Relaxed surfaces of ULaSe2 (R-3m)

Miller indices refer to the conventional cell with roughly a = 4.2 Å, c = 21.2 Å. A slab's termination, or an adsorbate's site, needn't be the most stable one. Unless it was free, the lattice is the bulk crystal's, which may come from another functional.

A (10-14) slab (4 La, 8 Se and 4 U atoms, net moment 12.9 μB), relaxed in r2SCAN:
16
Lattice="4.253 0 0 0 8.5079 0 0 0 24.7324" pbc="T T F"
Se 0 0.108 7.6
Se 0 4.238 7.646
La 2.127 6.419 8.047
U 2.127 2.172 8.111
U 0 4.256 10.716
La 0 8.503 10.712
Se 2.127 2.179 10.966
Se 2.127 6.329 11.012
Se 0 4.301 13.72
Se 0 8.451 13.767
La 2.127 2.128 14.021
U 2.127 6.374 14.017
U 0 8.459 16.621
La 0 4.212 16.685
Se 2.127 2.015 17.132
Se 2.127 6.392 17.086

A (10-17) slab (5 La, 10 Se and 5 U atoms, net moment 17 μB), relaxed in r2SCAN with the first 8 atoms held:
20
Lattice="4.253 0 0 -2.1265 11.0511 0 0 0 26.592" pbc="T T F"
Se 2.127 3.72 11.2
La 0 1.635 11.825
Se 0 10.602 12.451
U 2.127 8.593 12.983
Se 0 6.584 13.515
La 2.127 4.5 14.141
Se 0 2.415 14.767
U 2.127 0.406 15.299
Se -0.002 4.737 7.882
U 2.125 2.912 8.52
Se -0.002 0.778 8.782
La -0.002 9.818 9.667
Se 2.124 7.725 10.055
U -0.002 5.738 10.631
Se 2.121 9.445 15.735
La -0.006 7.391 16.383
Se 2.12 5.342 17.216
U -0.01 3.271 17.423
Se 2.117 1.435 18.275
La 2.117 10.42 18.433

A (11-26) slab (6 La, 12 Se and 6 U atoms, net moment 21 μB), relaxed in r2SCAN:
24
Lattice="7.3665 0 0 2.4555 8.1458 0 0 0 26.4592" pbc="T T F"
Se 3.875 5.543 7.932
La 4.936 2.996 8.927
U 6.135 6.946 9.022
Se 6.219 0.295 9.441
Se 7.462 4.418 9.547
U 2.481 5.911 10.491
La 1.228 1.828 10.599
Se 3.673 3.39 11.512
Se 4.879 7.353 11.501
La 4.957 0.727 12.273
U 6.154 4.811 12.275
Se 8.586 6.226 13.171
Se 7.375 2.294 13.288
U 2.44 3.709 14.184
La 3.637 7.793 14.186
Se 4.922 5.13 14.948
Se 3.716 1.167 14.958
La 7.366 6.692 15.86
U 6.113 2.608 15.968
Se 8.499 4.102 16.912
Se 7.286 0.079 17.018
U 2.46 1.574 17.437
La 3.658 5.524 17.532
Se 4.72 2.977 18.527
